Relaxed structures: amorphous Y61Hf23Al16 oxynitride with 35% N

A learned potential made each cell by melting and quenching, and DFT then relaxed it at 0 K.

A cell of the glass, with its volume free (Al7Hf10N21O38Y26), relaxed in r2SCAN+rVV10:
102
Lattice="11.2028 0 0 0 11.2028 0 0 0 11.2028" pbc="T T T"
N 6.398 0.22 0.333
O 2.814 2.564 0.439
O 0.938 10.692 0.353
Y 2.576 9.248 0.517
N 5.818 3.004 0.595
N 0.67 7.818 0.614
O 11.072 2.108 0.675
O 8.617 3.798 0.687
Y 7.303 5.989 0.683
N 5.721 7.877 0.678
O 9.404 10.213 0.79
O 0.349 4.958 1.069
Al 4.343 6.686 1.13
Y 4.318 1.025 1.277
Y 10.831 0.221 1.994
Y 1.415 3.211 2.014
Y 9.577 8.158 2.049
Y 7.407 1.396 2.13
O 5.198 5.439 2.108
Hf 1.215 6.555 2.115
Al 5.562 3.72 2.246
N 3.103 7.395 2.227
N 3.585 10.277 2.363
O 8.415 6.196 2.604
Y 5.817 9.363 2.656
O 4.226 2.802 2.903
Y 9.264 4.213 2.851
O 1.508 1.178 2.966
O 7.055 3.389 3.142
O 2.218 4.93 3.211
O 9.307 1.397 3.296
O 7.754 8.73 3.274
O 10.274 9.82 3.41
O 11.074 6.957 3.528
Al 3.23 8.721 3.453
Al 2.409 11.034 3.624
N 6.324 0.239 3.676
O 11.179 3.44 3.77
O 1.759 9.435 4.108
Y 4.06 6.015 4.239
N 4.723 8.358 4.501
Y 8.416 10.582 4.574
Y 7.837 6.751 4.741
Y 3.225 2.531 4.771
Y 0.764 5.209 5.018
N 8.903 4.695 5.057
Y 11.122 8.698 5.109
N 3.142 0.385 5.16
Hf 10.353 2.043 5.167
O 2.364 6.853 5.27
Y 7.046 3.201 5.419
Hf 5.2 0.181 5.511
O 5.994 5.433 5.471
O 8.916 8.698 5.683
N 10.971 0.257 5.895
O 8.592 1.66 6
O 2.438 4.084 5.995
N 5.088 2.163 6.052
O 10.773 6.516 6.438
O 6.919 10.646 6.355
Y 3.517 8.325 6.485
N 10.974 3.426 6.735
Hf 9.399 4.794 7.027
O 1.321 8.791 7.023
Y 1.696 11.126 6.976
O 8.005 6.624 7.234
Y 7.506 8.941 7.403
O 4.079 10.415 7.351
O 7.551 3.929 7.497
Al 0.677 7.219 7.616
Al 4.386 2.465 7.734
Hf 6.165 5.455 7.705
Hf 1.472 3.709 7.781
N 4.664 6.963 7.831
Y 9.59 0.497 7.886
O 2.607 1.933 7.972
N 1.703 5.807 8.232
N 4.43 4.188 8.424
Al 3.462 5.8 8.614
O 0.35 0.051 8.841
O 5.262 1.435 8.903
N 8.848 9.792 8.91
O 10.892 7.622 9.024
O 6.114 9.304 9.194
N 9.823 5.089 9.333
Hf 8.845 6.836 9.306
Hf 4.626 10.663 9.257
O 9.072 1.968 9.538
N 6.779 6.175 9.598
O 0.838 3.431 9.725
O 3.557 8.955 9.747
Hf 5.155 7.577 9.859
Y 6.926 1.99 10.18
Y 1.476 1.279 10.342
Y 0.65 6.014 10.294
Y 10.754 9.479 10.26
Hf 10.043 3.366 10.551
N 3.654 6.115 10.627
O 3.39 0.147 10.673
Y 4.159 3.908 10.667
Y 7.599 9.597 10.879
N 8.782 7.548 11.178

A cell of the glass, with its volume free (Al6Hf10N20O38Y26), relaxed in r2SCAN+rVV10:
100
Lattice="11.2902 0 0 0 11.2902 0 0 0 11.2902" pbc="T T T"
Y 8.818 3.294 0.009
O 5.376 3.817 0.285
N 3.092 10.484 0.347
O 10.352 1.84 0.4
N 1.427 6.665 0.536
Y 3.194 8.262 0.538
Y 5.361 10.883 0.553
O 6.996 6.203 0.79
O 9.982 5.108 1.043
O 3.158 4.658 1.432
O 1.521 1.622 1.451
Hf 6.147 2.542 1.77
Al 8.378 10.271 1.845
O 7.728 3.827 1.89
Al 1.881 5.734 2.059
Y 5.033 5.917 2.2
N 8.334 8.401 2.178
N 4.504 1.264 2.251
Hf 10.926 1.38 2.285
O 4.704 8.279 2.343
Hf 8.307 6.418 2.379
Y 2.576 11.158 2.356
N 6.709 10.74 2.559
Y 2.899 2.979 2.718
Al 10.6 4.608 2.657
N 9.806 11.046 2.723
O 1.63 9.279 2.961
O 10.003 2.918 3.145
N 1.031 4.482 3.079
O 2.978 6.509 3.231
O 5.018 3.837 3.395
Y 6.502 8.718 3.639
O 6.953 1.964 3.7
N 6.781 6.289 3.7
N 9.612 5.573 3.845
Hf 5.51 0.45 3.939
N 0.852 0.836 4.033
Y 8.005 3.895 4.146
Y 11.22 10.04 4.136
Y 3.222 8.484 4.287
O 3.719 10.772 4.389
Y 8.574 0.601 4.598
O 2.481 3.079 4.892
Y 0.11 2.966 5.029
Y 2.355 5.353 5.025
Al 5.11 3.539 5.232
O 5.117 8.169 5.268
O 4.834 1.774 5.606
N 6.89 10.709 5.553
Y 10.202 6.451 5.743
Y 2.604 1.084 5.766
O 9.198 2.42 5.758
O 1.693 7.569 5.765
O 6.761 4.014 5.926
N 9.898 10.511 5.94
O 0.49 4.937 5.992
N 4.321 4.983 6.004
Y 6.14 6.499 5.987
N 8.359 7.619 6.654
Hf 8.259 9.662 6.895
O 0.734 2.214 7.076
Y 5.429 0.161 7.306
O 9.519 4.924 7.319
O 3.237 11.205 7.482
Y 8.076 3.23 7.575
Y 10.732 0.506 7.734
Al 4.141 5.166 7.76
O 4.526 6.898 7.942
Y 0.37 4.297 8.047
Y 2.044 7.377 7.955
O 2.459 5.17 8.311
O 6.486 1.823 8.397
O 6.922 10.326 8.406
O 0.084 6.473 8.718
Y 8.817 6.576 8.65
O 9.381 10.304 8.676
O 9.208 1.756 8.96
O 5.055 4.235 8.967
O 6.744 7.076 9.37
N 3.049 8.654 9.415
Al 4.819 7.791 9.516
Hf 2.841 10.646 9.549
N 0.795 11.205 9.523
O 7.981 4.534 9.635
Hf 7.853 0.34 9.662
O 4.729 0.375 9.7
Hf 5.184 2.333 9.951
O 3.133 2.587 10.229
O 0.47 4.136 10.27
Hf 6.132 5.408 10.415
N 9.666 7.616 10.52
Y 10.441 9.739 10.47
Y 1.05 1.891 10.64
Y 2.915 4.785 10.59
O 5.473 8.988 10.747
Hf 11.078 6.136 10.861
N 4.426 6.453 10.85
N 6.796 1.61 11.235
Y 7.525 8.279 11.193
N 8.401 10.42 11.263

A cell of the glass, with its volume free (Al7Hf10N21O38Y26), relaxed in r2SCAN+rVV10:
102
Lattice="11.279 0 0 0 11.279 0 0 0 11.279" pbc="T T T"
O 4.268 3.344 0.245
O 10.319 4.768 0.329
N 7.013 5.506 0.265
N 2.317 1.132 0.531
N 2.85 9.678 0.571
O 1.669 4.433 0.725
N 6.204 8.182 0.738
Al 0.446 5.711 0.891
O 6.072 10.98 1.092
Y 4.654 1.346 1.267
Y 8.356 3.784 1.302
Y 10.182 8.229 1.509
Hf 1.328 10.71 1.463
O 3.313 6.972 1.569
Y 0.786 2.517 1.793
Y 4.73 9.364 1.811
Y 3.585 4.787 1.908
Hf 6.628 6.637 2.04
O 8.678 9.74 2.001
Y 7.84 0.536 2.106
N 6.52 2.499 2.278
O 9.497 1.973 2.418
N 0.116 6.401 2.548
N 8.492 6.803 2.736
O 0.629 9.255 2.713
O 2.645 3.02 3.113
N 5.493 5.264 3.134
Y 1.935 7.542 3.146
O 4.078 11.127 3.22
N 0.729 0.692 3.301
O 11.191 3.57 3.513
O 5.693 8.19 3.479
Al 6.027 3.628 3.584
Y 7.899 8.894 3.96
O 2.682 5.579 4.061
Hf 9.982 6.342 4.062
O 7.088 10.989 4.139
Hf 10.371 1.728 4.245
Y 2.727 1.075 4.396
Hf 1.481 4.087 4.653
Y 4.549 6.605 4.767
N 9.922 8.196 4.79
Y 0.263 9.904 4.969
O 8.735 2.753 5.06
N 3.033 8.434 5.064
Y 4.939 9.894 5.131
O 5.82 3.283 5.291
O 8.765 5.446 5.539
Y 7.066 1.34 5.554
O 0.042 5.26 5.652
O 10.082 0.162 5.776
O 11.208 2.769 5.889
O 2.528 2.883 5.885
Al 9.799 3.977 5.942
N 6.848 8.469 6.014
O 1.825 11.225 6.015
O 4.965 0.678 6.285
Y 7.045 4.827 6.864
N 4.993 5.992 6.86
Y 9.073 7.712 6.929
Y 4.392 2.76 7.05
O 0.514 8.979 6.986
Hf 2.459 8.661 7.132
O 4.454 9.379 7.347
Y 0.794 1.352 7.355
N 7.662 0.553 7.545
Al 9.334 11.113 7.495
O 9.142 3.817 7.577
Hf 5.895 7.799 7.564
Y 0.652 5.497 7.815
N 2.363 6.87 8.128
O 9.361 9.493 8.139
N 6.38 3.083 8.19
Al 3.824 5.787 8.298
Y 5.746 10.988 8.3
N 10.409 6.77 8.448
N 7.371 6.528 8.478
Hf 8.295 2.329 8.605
N 10.256 0.93 8.701
O 3.543 4.051 8.653
O 2.375 1.346 8.842
O 2.139 9.472 9.174
O 0.427 3.843 9.256
Y 11.095 8.719 9.27
O 6.35 9.038 9.294
Y 9.065 5.965 9.93
N 4.544 6.279 9.93
O 4.718 0.425 10.096
Y 5.766 4.083 10.151
Hf 2.85 11.124 10.204
Y 2.336 3.061 10.252
Hf 6.291 7.093 10.343
N 8.547 3.33 10.374
Al 10.419 3.405 10.386
Al 10.255 0.562 10.532
Y 2.759 7.669 10.669
O 9.153 8.05 10.82
O 8.612 0.381 11.13
Y 7.645 9.72 11.089
O 11.058 2.013 11.196
O 0.65 7.187 11.161
O 11.229 10.448 11.232

A cell of the glass, with its volume free (Al7Hf9N19O36Y24), relaxed in r2SCAN+rVV10:
95
Lattice="10.9983 0 0 0 10.9983 0 0 0 10.9983" pbc="T T T"
O 8.083 2.649 0.034
O 3.019 6.471 0.052
O 7.129 10.982 0.228
Y 6.738 4.406 0.323
Y 3.722 2.91 0.639
Y 9.67 6.466 0.575
N 10 0.376 0.929
N 1.7 10.532 0.894
N 5.654 7.196 1.036
Y 5.692 9.636 1.236
N 4.147 0.673 1.347
N 0.079 7.915 1.445
Hf 8.321 1.284 1.467
O 1.652 2.365 1.5
O 4.941 4.315 1.766
N 10.808 4.632 1.888
Hf 3.994 6.265 1.889
N 7.944 8.658 2.005
O 8.093 5.452 2.093
Al 2.338 0.799 2.189
Y 10.989 9.973 2.427
Hf 6.906 6.99 2.649
O 2.853 7.74 2.633
Al 1.21 3.632 2.669
O 2.513 4.919 2.79
O 8.816 2.777 2.896
N 7.259 0.455 2.966
Al 9.37 4.446 2.966
Y 0.939 6.609 3.039
O 5.371 9.479 3.413
Y 5.111 0.818 3.524
O 3.326 2.187 3.593
O 5.255 6.229 3.669
N 1.647 10.942 3.703
Hf 7.688 9.666 3.828
Y 4.356 4.049 4.248
Y 3.187 9.246 4.335
O 9.731 9.878 4.317
O 0.943 3.104 4.355
O 9.829 5.291 4.462
Y 8.186 1.626 4.687
O 7.368 7.739 4.717
N 6.173 2.64 5.01
N 0.755 7.765 5.015
Hf 2.132 1.337 5.236
N 3.94 0.139 5.422
Y 9.405 7.159 5.531
Al 0.123 9.45 5.547
O 7.247 10.809 5.598
O 3.866 5.41 5.803
Y 5.54 6.837 5.947
Y 10.829 3.906 6.086
O 8.833 3.032 6.242
O 3.787 8.295 6.282
Al 7.156 3.593 6.401
O 1.34 10.459 6.403
Hf 5.164 1.348 6.567
Y 2.284 6.692 6.605
O 0.565 1.908 6.704
N 3.527 2.497 6.856
N 6.863 5.291 6.888
N 9.843 9.161 6.916
O 9.606 6.341 7.491
Y 7.273 9.751 7.455
O 1.282 4.759 7.584
O 6.457 2.655 7.74
Y 3.279 10.113 7.717
Y 10.468 0.245 7.904
O 6.525 7.76 8.101
N 5.44 10.937 8.101
Y 4.798 4.164 8.301
Y 1.928 2.427 8.406
O 3.772 6.11 8.352
Hf 7.79 6.119 8.548
Hf 10.544 8.068 8.501
N 1.542 7.594 8.67
O 8.409 0.03 8.78
N 2.391 0.474 9.395
Hf 1.922 5.636 9.404
Y 6.666 1.314 9.498
O 10.993 1.807 9.631
O 6.089 5.541 9.627
N 10.906 9.793 9.633
O 2.886 3.843 9.782
Y 4.866 7.339 9.764
O 8.903 7.696 9.766
O 8.595 5.002 10.12
O 5.399 2.967 10.26
O 0.179 5.415 10.274
Al 0.584 0.315 10.598
O 4.031 9.285 10.555
Y 8.895 9.724 10.742
Y 10.233 3.474 10.816
Al 3.253 10.875 10.883
Y 1.7 8.456 10.989

A cell of the glass, with its volume free (Al6Hf10N20O38Y26), relaxed in r2SCAN+rVV10:
100
Lattice="11.1756 0 0 0 11.1756 0 0 0 11.1756" pbc="T T T"
O 10.933 5.678 0.021
O 10.832 2.882 0.3
N 8.227 3.995 0.296
Hf 6.717 7.672 0.375
O 7.793 0.968 0.566
N 5.347 5.963 0.572
Y 3.044 9.536 0.702
N 2.669 1.961 0.772
O 8.89 7.971 0.756
O 10.97 10.566 0.788
Y 8.745 10.202 0.929
Y 3.876 3.995 1.029
Hf 1.561 6.577 1.335
O 4.71 10.988 1.323
Hf 10.025 4.444 1.401
O 6.782 9.496 1.364
Y 0.638 1.504 1.7
Y 7.407 2.592 1.966
Hf 3.72 1.158 2.389
O 7.279 6.906 2.42
N 10.892 6.963 2.407
O 5.274 2.577 2.475
O 2.442 8.245 2.482
Al 9.013 7.571 2.578
O 2.097 11.035 2.59
O 0.071 3.33 2.837
O 3.021 5.406 2.785
Y 0.478 9.396 2.798
N 8.76 4.136 3.028
Y 5.118 6.363 3.003
O 9.294 9.455 3.046
Y 5.698 9.958 3.127
O 8.677 1.475 3.447
O 11.079 0.308 3.839
O 2.852 2.497 3.783
Al 10.905 6.883 4.262
N 5.209 8.161 4.261
N 4.364 0.269 4.413
Hf 9.945 2.855 4.407
Hf 7.978 5.278 4.433
O 5.916 4.843 4.497
N 9.073 7.015 4.473
Hf 9.191 11.026 4.599
Y 2.174 4.417 4.722
O 7.139 10.558 4.669
Y 4.978 2.671 4.795
O 0.68 8.372 4.794
Y 1.834 0.805 4.901
O 0.397 5.53 5.09
Y 3.175 8.383 5.183
Y 7.545 8.37 5.476
O 0.634 2.716 5.617
N 8.899 4.067 5.729
O 3.146 6.269 5.834
O 9.465 1.275 6.048
Hf 5.615 10.98 6.085
O 9.356 9.698 6.176
O 3.816 3.616 6.357
N 5.946 1.717 6.554
Y 5.169 5.477 6.672
N 1.383 10.912 6.844
N 6.829 6.903 6.865
Y 0.148 9.03 6.866
O 4.353 9.514 6.857
Y 10.609 4.939 7.006
Y 7.952 2.649 7.21
O 6.9 9.819 7.241
O 2.027 8.151 7.396
Al 2.556 6.493 7.565
Y 0.296 1.676 7.672
O 9.488 6.465 8.016
O 1.313 5.395 8.095
Al 7.764 5.974 8.113
N 6.763 4.341 8.288
Y 2.899 10.083 8.313
Y 8.656 10.527 8.322
Y 4.731 2.584 8.353
Y 5.893 8.266 8.447
N 10.173 3.298 8.472
N 4.165 6.515 8.464
O 7.649 1.174 8.904
O 2.041 2.35 9.031
O 10.633 9.127 9.187
N 4.276 0.579 9.314
O 10.403 0.524 9.391
N 7.405 6.709 9.822
Y 0.989 4.153 9.922
O 7.674 9.611 10.013
Y 9.794 7.213 10.084
Al 2.791 1.26 10.232
Y 9.116 2.275 10.171
Al 0.141 10.432 10.205
O 1.854 10.837 10.246
Hf 6.621 4.739 10.394
Hf 3.747 6.777 10.431
O 5.166 3.322 10.482
N 4.902 8.624 10.599
Y 6.021 11.043 10.631
N 1.996 7.869 10.992
N 2.493 5.214 11.156

A cell of the glass, with its volume free (Al7Hf9N20O36Y25), relaxed in r2SCAN+rVV10:
97
Lattice="11.1547 0 0 0 11.1547 0 0 0 11.1547" pbc="T T T"
O 0.925 7.979 0.131
Y 5.992 1.814 0.231
Y 2.257 0.251 0.3
Y 8.907 3.864 0.445
O 4.257 3.361 0.529
N 6.35 8.861 0.586
Hf 10.618 9.436 0.893
N 0.056 4.623 1.109
O 4.433 0.565 1.166
Hf 7.793 7.478 1.257
O 7.251 0.263 1.359
Y 2.738 7.911 1.43
O 9.673 2.114 1.505
O 7.031 3.415 1.501
O 3.32 5.811 1.647
Y 5.319 5.083 1.686
O 1.464 9.997 1.826
N 9.694 7.837 1.951
N 1.612 1.709 2.096
Hf 0.027 3.122 2.543
Y 5.593 10.185 2.483
N 10.027 10.606 2.509
Hf 8.616 0.884 2.636
Y 3.784 2.113 2.63
N 6.701 6.591 2.798
Y 10.867 6.167 3.081
O 9.517 4.327 3.171
O 4.428 8.483 3.247
Hf 0.743 0.042 3.332
N 1.757 7.277 3.36
N 4.803 3.872 3.654
Y 7.504 4.057 3.717
O 4.821 0.663 3.944
O 1.085 4.255 3.891
Y 2.95 5.293 3.936
Y 9.111 8.932 4.016
Al 5.594 7.309 4.13
O 11.005 1.749 4.277
N 7.927 1.914 4.32
N 7.239 10.394 4.314
O 9.718 6.982 4.682
Hf 2.715 8.377 4.694
Al 6.392 1.002 4.819
N 2.049 10.398 4.784
O 10.546 10.284 5.026
O 4.1 6.778 5.17
Al 4.955 3.533 5.537
O 6.6 7.334 5.643
O 6.59 4.397 5.709
Y 9.486 0.92 5.79
Y 1.029 3.083 5.802
O 4.493 9.238 6.033
Al 0.745 9.811 6.025
Y 3.744 0.098 6.061
O 1.146 8.083 6.055
N 5.482 1.788 6.35
N 3.22 3.943 6.263
Y 6.938 9.501 6.5
O 0.168 4.948 6.638
Al 6.99 5.828 6.573
Y 10.315 6.995 6.699
O 8.881 8.668 6.822
O 2.091 1.428 7.006
Hf 4.598 7.518 7.236
O 8.186 0.054 7.36
N 10.563 2.104 7.386
O 8.438 5.808 7.607
N 0.482 10.316 7.716
O 5.724 5.897 7.812
Y 2.027 5.437 7.882
Y 3.732 2.423 8.102
Y 9.91 4.058 8.217
Y 7.118 1.685 8.334
N 2.959 7.385 8.277
O 4.065 11.152 8.378
Hf 0.75 1 8.459
N 5.943 8.594 8.452
Y 9.609 9.718 8.622
O 10.781 7.752 8.814
Y 1.59 8.838 9.205
O 3.283 4.349 9.303
O 5.538 2.854 9.396
Y 6.971 6.776 9.378
N 0.415 4.796 9.454
O 8.431 3.048 9.621
Hf 5.022 9.948 9.655
O 2.058 1.876 9.843
N 6.58 0.154 9.918
Al 4.783 4.255 10.137
O 0.417 10.748 10.325
O 5.714 5.586 10.687
Y 10.691 6.456 10.676
O 3.282 9.503 10.721
N 9.016 9.334 10.764
Y 1.797 3.848 10.966
O 8.45 6.099 11.025
Al 7.474 10.206 11.122
